Relaxed structures: I4/mmm SnF4(001) on F-43m SiC(100)

5 cells of SnF4(001) on 8 of SiC(100), with [2-10] along [001]; the film is strained by −4.3% and −4.3% in the plane and +0.3% along its normal. The learned potential PET-MAD placed the film on the substrate, for up to three pairs of terminations. DFT then relaxed up to 6 Å on each side of the interface, with the rest of the substrate held and the rest of the film rigid, and the same atoms of each slab alone.

The interface (72 C, 100 F, 72 Si and 25 Sn atoms), relaxed in r2SCAN+rVV10:
269
Lattice="6.1523 6.1523 0 -6.1523 6.1523 0 0 0 56" pbc="T T F"
Si 1.528 1.548 7.214
Si -1.548 4.625 7.214
Si 4.604 4.625 7.214
Si 1.528 7.701 7.214
C 1.538 2.413 8.857
C -1.538 3.746 8.854
C -1.538 5.489 8.857
C 4.614 5.489 8.857
C -4.614 6.822 8.854
C 1.538 6.822 8.854
C 1.538 8.565 8.857
C -1.538 9.898 8.854
Si 0 0.004 9.794
Si -3.076 3.081 9.794
Si -0.002 3.078 9.794
Si 3.076 3.081 9.794
Si -3.078 6.155 9.794
Si 0 6.157 9.794
Si 3.075 6.155 9.794
Si -0.002 9.231 9.794
C -0.082 1.541 10.9
C -3.158 4.617 10.9
C 0.082 4.617 10.899
C 2.994 4.617 10.9
C -2.994 7.693 10.899
C -0.082 7.693 10.9
C 3.158 7.693 10.899
C 0.082 10.769 10.899
Si -1.538 1.54 12.031
Si 1.538 1.54 11.961
Si -4.615 4.616 12.031
Si -1.539 4.617 11.961
Si 1.538 4.616 12.031
Si 4.614 4.617 11.961
Si -1.538 7.692 12.031
Si 1.538 7.693 11.961
C -1.538 3.093 13.08
C 1.538 3.063 13.081
C -1.539 6.139 13.081
C 4.614 6.139 13.081
C -4.615 6.169 13.08
C 1.538 6.169 13.08
C -1.538 9.245 13.08
C 1.538 9.216 13.081
Si 0 0 14.166
Si -3.076 3.076 14.166
Si 0 3.076 14.166
Si 3.076 3.076 14.166
Si -3.076 6.152 14.166
Si 0 6.152 14.166
Si 3.076 6.152 14.166
Si 0 9.229 14.166
C 0 1.538 15.254
C -3.076 4.614 15.254
C 0 4.614 15.254
C 3.076 4.614 15.254
C -3.076 7.69 15.254
C 0 7.69 15.254
C 3.076 7.69 15.254
C 0 10.767 15.254
Si -1.538 1.538 16.342
Si 1.538 1.538 16.342
Si -4.614 4.614 16.342
Si -1.538 4.614 16.342
Si 1.538 4.614 16.342
Si 4.614 4.614 16.342
Si -1.538 7.69 16.342
Si 1.538 7.69 16.342
C -1.538 3.076 17.429
C 1.538 3.076 17.429
C -4.614 6.152 17.429
C -1.538 6.152 17.429
C 1.538 6.152 17.429
C 4.614 6.152 17.429
C -1.538 9.229 17.429
C 1.538 9.229 17.429
Si 0 0 18.517
Si -3.076 3.076 18.517
Si 0 3.076 18.517
Si 3.076 3.076 18.517
Si -3.076 6.152 18.517
Si 0 6.152 18.517
Si 3.076 6.152 18.517
Si 0 9.229 18.517
C 0 1.538 19.604
C -3.076 4.614 19.604
C 0 4.614 19.604
C 3.076 4.614 19.604
C -3.076 7.69 19.604
C 0 7.69 19.604
C 3.076 7.69 19.604
C 0 10.767 19.604
Si -1.538 1.538 20.692
Si 1.538 1.538 20.692
Si -4.614 4.614 20.692
Si -1.538 4.614 20.692
Si 1.538 4.614 20.692
Si 4.614 4.614 20.692
Si -1.538 7.69 20.692
Si 1.538 7.69 20.692
C -1.524 3.074 21.787
C 1.52 3.075 21.786
C -1.548 6.142 21.779
C 1.543 6.144 21.781
C -4.611 6.16 21.78
C 4.607 6.161 21.781
C -1.525 9.231 21.774
C 1.523 9.23 21.772
Si -3.074 9.227 22.824
Si 3.068 9.227 22.828
Si -0.001 0.03 22.86
Si -0.002 3.071 22.929
Si -3.08 6.147 22.885
Si -0.003 6.118 22.853
Si 3.073 6.149 22.886
Si 0 9.23 22.889
C -3.101 4.552 23.939
C 3.089 4.555 23.937
C -0.006 7.608 23.931
C -3.058 7.746 23.931
C 3.039 7.746 23.939
C -0.005 10.849 23.949
C 0 1.494 24.032
C -0.006 4.649 24.015
Si -1.527 7.695 25.04
Si -1.605 4.583 25.086
Si 1.59 4.579 25.086
Si -4.529 7.707 25.099
Si 1.502 7.701 25.057
Si 4.526 7.713 25.09
Si -1.534 10.754 25.054
Si 1.522 10.755 25.069
C -2.028 6.168 26.028
C 1.988 6.163 26.04
C -0.868 9.221 25.959
C 0.82 9.225 25.989
C -1.514 3.08 26.15
C -4.091 6.132 26.067
C 4.126 6.135 26.058
C 1.507 3.079 26.156
Si -0.006 2.869 27.018
Si -3.021 6.129 27.512
Si 3.037 6.148 27.481
Si -0.075 9.223 27.609
F -0.002 2.015 28.358
F -2.925 4.853 28.434
F 3.03 4.866 28.42
F -2.991 7.353 28.519
F 3.009 7.363 28.486
F 1.255 10.336 30.052
Sn -0.897 10.748 30.488
F -2.372 3.081 30.743
F 1.28 4.525 30.78
F -1.338 8.448 30.943
F 1.421 7.9 31.072
F -5.942 6.24 31.242
F -3.872 7.995 31.244
F -3.061 5.503 31.367
F 3.359 6.205 31.354
F -0.523 6.146 31.616
Sn 2.216 9.776 31.701
Sn 0.093 2.132 31.817
Sn 1.499 6.078 31.901
Sn -2.285 7.205 32.082
F 0.302 9.943 32.311
F 2.888 8.855 33.275
F 1.024 1.578 33.543
F 1.918 5.121 33.522
F 0.721 7.43 33.524
F -2.591 8.834 33.491
F -0.547 3.934 33.59
F -4.135 5.112 33.563
F 4.559 6.376 33.608
F -1.858 6.404 33.766
F -1.058 2.062 35.501
F 1.403 3.291 35.504
Sn -0.442 3.908 35.505
F -2.288 4.522 35.504
F 3.863 4.523 35.501
Sn -4.133 5.138 35.505
F 0.172 5.754 35.501
Sn 4.48 6.369 35.505
F -3.519 6.984 35.501
F 2.634 6.983 35.504
Sn 0.788 7.599 35.505
F -1.058 8.213 35.504
Sn -2.903 8.83 35.505
F 1.403 9.445 35.501
F 0.173 11.904 35.504
F 0.788 1.445 37.409
F -0.442 3.907 37.417
F -4.133 5.137 37.417
F 2.018 5.136 37.409
F -1.673 6.367 37.409
F 4.48 6.368 37.417
F 0.788 7.598 37.417
F -2.903 8.829 37.417
F 3.249 8.828 37.409
F -0.442 10.058 37.409
Sn 0.788 1.447 39.321
F -1.058 2.061 39.319
F 1.403 3.293 39.317
F -2.289 4.523 39.317
F 3.864 4.522 39.319
Sn 2.019 5.138 39.321
F 0.173 5.752 39.319
Sn -1.673 6.369 39.321
F -3.519 6.983 39.319
F 2.633 6.984 39.317
F -1.058 8.214 39.317
Sn 3.249 8.83 39.321
F 1.403 9.444 39.319
Sn -0.442 10.06 39.321
F 0.172 11.906 39.317
F 0.788 1.446 41.233
F -0.442 3.906 41.225
F -4.134 5.136 41.225
F 2.019 5.137 41.233
F -1.673 6.368 41.233
F 4.479 6.367 41.225
F 0.788 7.597 41.225
F -2.903 8.828 41.225
F 3.249 8.829 41.233
F -0.442 10.059 41.233
F -1.058 2.062 43.133
F 1.403 3.291 43.135
Sn -0.442 3.908 43.137
F -2.288 4.522 43.135
F 3.863 4.523 43.133
Sn -4.133 5.138 43.137
F 0.172 5.754 43.133
Sn 4.48 6.369 43.137
F -3.519 6.984 43.133
F 2.634 6.983 43.135
Sn 0.788 7.599 43.137
F -1.058 8.213 43.135
Sn -2.903 8.83 43.137
F 1.403 9.445 43.133
F 0.173 11.904 43.135
F -0.441 3.909 45.04
F -4.133 5.14 45.04
F 4.48 6.37 45.04
F 0.789 7.601 45.04
F -2.902 8.831 45.04
F 0.778 1.444 45.141
F 2.009 5.136 45.141
F -1.683 6.366 45.141
F 3.239 8.827 45.141
F -0.452 10.057 45.141
Sn 0.771 1.435 47.043
Sn 2.002 5.127 47.043
Sn -1.69 6.357 47.043
Sn 3.232 8.818 47.043
Sn -0.459 10.049 47.043
F -1.063 2.086 47.064
F 1.416 3.274 47.066
F -2.276 4.504 47.066
F 3.859 4.547 47.064
F 0.168 5.777 47.064
F -3.524 7.008 47.064
F 2.646 6.965 47.066
F -1.045 8.196 47.066
F 1.398 9.469 47.064
F 0.185 11.887 47.066
F 0.751 1.429 48.927
F 1.981 5.121 48.927
F -1.71 6.351 48.927
F 3.212 8.812 48.927
F -0.48 10.043 48.927

The strained slab of I4/mmm SnF4(001) alone (100 F and 25 Sn atoms), relaxed in r2SCAN+rVV10:
125
Lattice="6.1523 6.1523 0 -6.1523 6.1523 0 0 0 33.6" pbc="T T F"
F 0.533 1.375 7.169
F -2.701 2.795 7.177
F 1.952 4.611 7.171
F -2.374 6.108 7.176
F -0.879 10.423 7.174
F -0.102 5.808 8.684
F 2.249 6.886 8.678
F -1.177 8.161 8.686
F 1.175 9.236 8.69
Sn 0.537 1.372 9.043
Sn 1.707 4.995 8.989
Sn -1.993 6.352 8.995
F 4.7 7.514 9.049
Sn 3.066 8.693 8.995
Sn -0.634 10.051 8.995
F 0.542 11.687 9.044
F 0.529 3.361 9.052
F -3.626 7.533 9.052
F -2.541 4.447 9.274
F 3.614 4.455 9.269
F 0.535 1.368 10.946
F 1.619 5.118 10.875
F -1.87 6.441 10.88
F 2.941 8.601 10.881
F -0.544 9.932 10.881
F -0.777 3.824 11.163
F -4.302 5.07 11.162
F 4.237 6.213 11.163
F 0.534 7.524 11.155
F -3.161 8.839 11.163
F -1.309 1.989 13.047
F 1.152 3.218 13.05
F -2.539 4.449 13.05
F 3.613 4.45 13.047
F -0.079 5.681 13.047
F -3.77 6.911 13.047
F 2.383 6.91 13.05
F -1.309 8.14 13.05
F 1.152 9.372 13.047
F -0.078 11.832 13.05
Sn -0.693 3.835 13.051
Sn -4.384 5.066 13.051
Sn 4.229 6.296 13.051
Sn 0.537 7.527 13.051
Sn -3.154 8.757 13.051
F 0.537 1.372 14.955
F -0.693 3.834 14.963
F -4.384 5.064 14.963
F 1.767 5.064 14.955
F -1.924 6.294 14.955
F 4.229 6.295 14.963
F 0.537 7.525 14.963
F -3.154 8.756 14.963
F 2.998 8.755 14.955
F -0.693 9.986 14.955
Sn 0.537 1.374 16.867
F -1.309 1.988 16.865
F 1.152 3.22 16.863
F 3.613 4.449 16.865
F -2.54 4.45 16.863
Sn 1.768 5.066 16.867
F -0.078 5.679 16.865
Sn -1.923 6.296 16.867
F -3.77 6.91 16.865
F 2.382 6.911 16.863
F -1.309 8.142 16.863
Sn 2.998 8.757 16.867
F 1.152 9.371 16.865
Sn -0.693 9.987 16.867
F -0.079 11.833 16.863
F 0.537 1.373 18.779
F -0.694 3.833 18.77
F -4.385 5.064 18.77
F 1.768 5.064 18.779
F -1.923 6.295 18.779
F 4.228 6.294 18.77
F 0.537 7.525 18.77
F -3.154 8.755 18.77
F 2.998 8.756 18.779
F -0.693 9.986 18.779
F -1.309 1.989 20.679
F 1.152 3.218 20.681
Sn -0.693 3.835 20.683
F -2.539 4.449 20.681
F 3.613 4.45 20.679
Sn -4.384 5.066 20.683
F -0.079 5.681 20.679
Sn 4.229 6.296 20.683
F -3.77 6.911 20.679
F 2.383 6.91 20.681
Sn 0.537 7.527 20.683
F -1.309 8.14 20.681
Sn -3.154 8.757 20.683
F 1.152 9.372 20.679
F -0.078 11.832 20.681
F -0.693 3.837 22.586
F -4.384 5.067 22.586
F 4.229 6.298 22.586
F 0.538 7.528 22.586
F -3.153 8.758 22.586
F 0.527 1.371 22.687
F 1.758 5.063 22.687
F -1.934 6.293 22.687
F 2.988 8.754 22.687
F -0.703 9.985 22.687
Sn 0.52 1.363 24.589
F -1.314 2.013 24.61
F 1.165 3.201 24.612
F -2.527 4.431 24.612
F 3.608 4.474 24.61
Sn 1.75 5.054 24.589
F -0.083 5.704 24.61
Sn -1.941 6.285 24.589
F -3.775 6.935 24.61
F 2.395 6.892 24.612
F -1.296 8.123 24.612
Sn 2.981 8.745 24.589
F 1.147 9.396 24.61
Sn -0.71 9.976 24.589
F -0.066 11.814 24.612
F 0.5 1.357 26.473
F 1.73 5.048 26.473
F -1.961 6.278 26.473
F 2.961 8.739 26.473
F -0.731 9.97 26.473

The interface (72 C, 100 F, 72 Si and 25 Sn atoms), relaxed in r2SCAN+rVV10:
269
Lattice="6.1523 6.1523 0 -6.1523 6.1523 0 0 0 53.76" pbc="T T F"
C -1.54 3.111 6.625
C -4.616 6.187 6.625
C 1.537 6.187 6.625
C -1.539 9.264 6.625
Si -2.813 3.08 7.784
Si -0.267 3.081 7.782
Si -5.89 6.156 7.784
Si -3.343 6.157 7.782
Si 0.263 6.156 7.784
Si 2.809 6.157 7.782
Si -2.814 9.232 7.784
Si -0.267 9.233 7.782
C -0.004 1.541 8.833
C -3.08 4.617 8.833
C 0.003 4.617 8.833
C 3.072 4.617 8.833
C -3.073 7.693 8.833
C -0.004 7.693 8.833
C 3.079 7.693 8.833
C 0.003 10.769 8.833
Si 1.538 1.551 9.931
Si -1.538 4.627 9.931
Si 1.539 4.606 9.934
Si 4.615 4.627 9.931
Si -1.538 7.682 9.934
Si 1.539 7.704 9.931
Si 4.615 7.682 9.934
Si 1.539 10.758 9.934
C -1.54 3.078 11.006
C 1.538 3.078 11.011
C -4.616 6.154 11.006
C -1.538 6.154 11.011
C 1.537 6.154 11.006
C 4.614 6.154 11.011
C -1.54 9.23 11.006
C 1.538 9.23 11.011
Si 0 0 12.103
Si -3.076 3.077 12.103
Si -0.002 3.076 12.102
Si 3.076 3.077 12.103
Si -3.078 6.153 12.102
Si 0 6.153 12.103
Si 3.074 6.153 12.102
Si -0.002 9.229 12.102
C 0 1.538 13.182
C -3.076 4.614 13.182
C 0 4.614 13.182
C 3.076 4.614 13.182
C -3.076 7.69 13.182
C 0 7.69 13.182
C 3.076 7.69 13.182
C 0 10.767 13.182
Si -1.538 1.538 14.269
Si 1.538 1.538 14.269
Si -4.614 4.614 14.269
Si -1.538 4.614 14.269
Si 1.538 4.614 14.269
Si 4.614 4.614 14.269
Si -1.538 7.69 14.269
Si 1.538 7.69 14.269
C -1.538 3.076 15.357
C 1.538 3.076 15.357
C -4.614 6.152 15.357
C -1.538 6.152 15.357
C 1.538 6.152 15.357
C 4.614 6.152 15.357
C -1.538 9.229 15.357
C 1.538 9.229 15.357
Si 0 0 16.444
Si -3.076 3.076 16.444
Si 0 3.076 16.444
Si 3.076 3.076 16.444
Si -3.076 6.152 16.444
Si 0 6.152 16.444
Si 3.076 6.152 16.444
Si 0 9.229 16.444
C 0 1.538 17.532
C -3.076 4.614 17.532
C 0 4.614 17.532
C 3.076 4.614 17.532
C -3.076 7.69 17.532
C 0 7.69 17.532
C 3.076 7.69 17.532
C 0 10.767 17.532
Si -1.538 1.538 18.619
Si 1.538 1.538 18.619
Si -4.614 4.614 18.619
Si -1.538 4.614 18.619
Si 1.538 4.614 18.619
Si 4.614 4.614 18.619
Si -1.538 7.69 18.619
Si 1.538 7.69 18.619
C -1.538 3.076 19.707
C 1.538 3.076 19.707
C -4.614 6.152 19.707
C -1.538 6.152 19.707
C 1.538 6.152 19.707
C 4.614 6.152 19.707
C -1.538 9.229 19.707
C 1.538 9.229 19.707
Si -3.072 3.087 20.792
Si 0 3.072 20.804
Si 3.064 3.066 20.785
Si -6.142 6.16 20.797
Si -3.072 6.16 20.799
Si -0.002 6.167 20.808
Si 3.064 6.152 20.792
Si 0.013 9.215 20.795
C 3.026 4.589 21.846
C 0.015 1.54 21.919
C -3.047 4.631 21.879
C -0.011 4.62 21.883
C -3.068 7.697 21.905
C 0.01 7.695 21.928
C 3.069 7.705 21.865
C 0.033 10.762 21.851
Si -1.55 10.738 22.839
Si -4.573 4.612 22.949
Si -1.519 4.624 22.989
Si 1.49 4.63 22.98
Si -4.585 7.706 23.021
Si -1.541 7.733 23.021
Si 1.578 7.702 23.017
Si 4.584 7.659 22.962
C 4.495 6.047 23.919
C -1.583 9.302 24.043
C -1.566 3.094 24.071
C 1.687 6.132 24.109
C -4.596 6.152 24.077
C -1.473 6.184 24.103
C 1.562 9.273 24.054
C 1.514 3.105 24.181
C 3.157 5.784 24.822
Si 3.093 3.751 25.04
Si -0.092 2.637 25.094
Si -3.038 5.941 25.094
Si -0.029 9.504 25.116
Si -0.063 12.009 25.094
Si 0.084 6.371 25.187
Si 3.043 9.236 25.233
C -0.546 1.2 26.047
Si 3.745 7.118 26.118
C -0.067 7.947 26.134
F 0.135 5.117 26.247
C -3.19 4.619 26.276
F 3.097 3.364 26.591
F 0.846 7.955 27.224
F 3.212 6.578 27.61
F -0.007 10.773 27.805
Sn -2.246 4.659 28.062
F -1.508 6.666 28.112
F -0.882 3.33 28.254
F -3.838 4.203 29.331
F 2.376 4.58 29.285
F -4.948 6.583 29.455
F 0.822 6.666 29.634
F 3.393 8.142 29.655
F -0.286 9.013 29.709
Sn 0.4 10.948 29.658
F 4.748 5.725 29.767
F -2.841 8.103 29.817
Sn 2.833 6.353 29.859
F -1.571 5.205 29.965
Sn -1.123 7.21 30.038
Sn 1.103 2.62 30.153
F 0.531 10.985 31.553
F 2.801 6.085 31.75
F -0.778 1.296 31.787
F 0.391 4.753 31.783
F -3.132 6.037 31.795
F 1.775 8.574 31.794
F -1.934 9.816 31.798
F -0.715 7.279 31.888
F 1.767 2.351 31.998
Sn -0.738 1.172 33.698
F -0.124 3.017 33.694
F -3.815 4.248 33.694
F 2.338 4.246 33.697
Sn 0.493 4.863 33.698
F -1.354 5.477 33.697
F 4.798 5.478 33.694
Sn -3.199 6.094 33.698
F -5.045 6.707 33.697
F 1.107 6.709 33.694
F -2.585 7.939 33.694
F 3.568 7.938 33.697
Sn 1.723 8.555 33.698
F -0.123 9.168 33.697
Sn -1.968 9.785 33.698
F -0.738 1.171 35.61
F 1.723 2.4 35.602
F -1.969 3.631 35.602
F 0.493 4.862 35.61
F -3.199 6.092 35.61
F 2.953 6.092 35.602
F -0.738 7.322 35.602
F 1.723 8.553 35.61
F -1.968 9.784 35.61
F 0.492 11.014 35.602
Sn 1.723 2.402 37.514
F -0.123 3.016 37.513
Sn -1.968 3.633 37.514
F -3.814 4.246 37.513
F 2.337 4.248 37.51
F -1.354 5.478 37.51
F 4.799 5.477 37.513
Sn 2.954 6.094 37.514
F -5.046 6.709 37.51
F 1.107 6.707 37.513
Sn -0.738 7.324 37.514
F -2.584 7.938 37.513
F 3.568 7.939 37.51
F -0.124 9.17 37.51
Sn 0.493 11.015 37.514
F -0.738 1.17 39.418
F 1.723 2.401 39.426
F -1.968 3.631 39.426
F 0.492 4.861 39.418
F -3.199 6.092 39.418
F 2.954 6.092 39.426
F -0.738 7.323 39.426
F 1.723 8.553 39.418
F -1.969 9.783 39.418
F 0.493 11.014 39.426
Sn -0.738 1.172 41.33
F -0.124 3.017 41.326
F -3.815 4.248 41.326
F 2.338 4.246 41.328
Sn 0.493 4.863 41.33
F -1.354 5.477 41.328
F 4.798 5.478 41.326
Sn -3.199 6.094 41.33
F -5.045 6.707 41.328
F 1.107 6.709 41.326
F -2.585 7.939 41.326
F 3.568 7.938 41.328
Sn 1.723 8.555 41.33
F -0.123 9.168 41.328
Sn -1.968 9.785 41.33
F -0.737 1.173 43.233
F 0.493 4.865 43.233
F -3.198 6.095 43.233
F 1.724 8.556 43.233
F -1.968 9.786 43.233
F 1.713 2.399 43.334
F -1.979 3.63 43.334
F 2.943 6.091 43.334
F -0.748 7.321 43.334
F 0.482 11.013 43.334
Sn 1.706 2.391 45.236
Sn -1.986 3.621 45.236
Sn 2.936 6.082 45.236
Sn -0.755 7.313 45.236
Sn 0.475 11.004 45.236
F -0.128 3.041 45.257
F 2.35 4.229 45.259
F -3.819 4.271 45.257
F -1.341 5.46 45.259
F 4.794 5.502 45.257
F -5.032 6.69 45.259
F 1.102 6.732 45.257
F 3.581 7.92 45.259
F -2.589 7.963 45.257
F -0.111 9.151 45.259
F 1.685 2.385 47.12
F -2.006 3.615 47.12
F 2.916 6.076 47.12
F -0.776 7.306 47.12
F 0.455 10.998 47.12
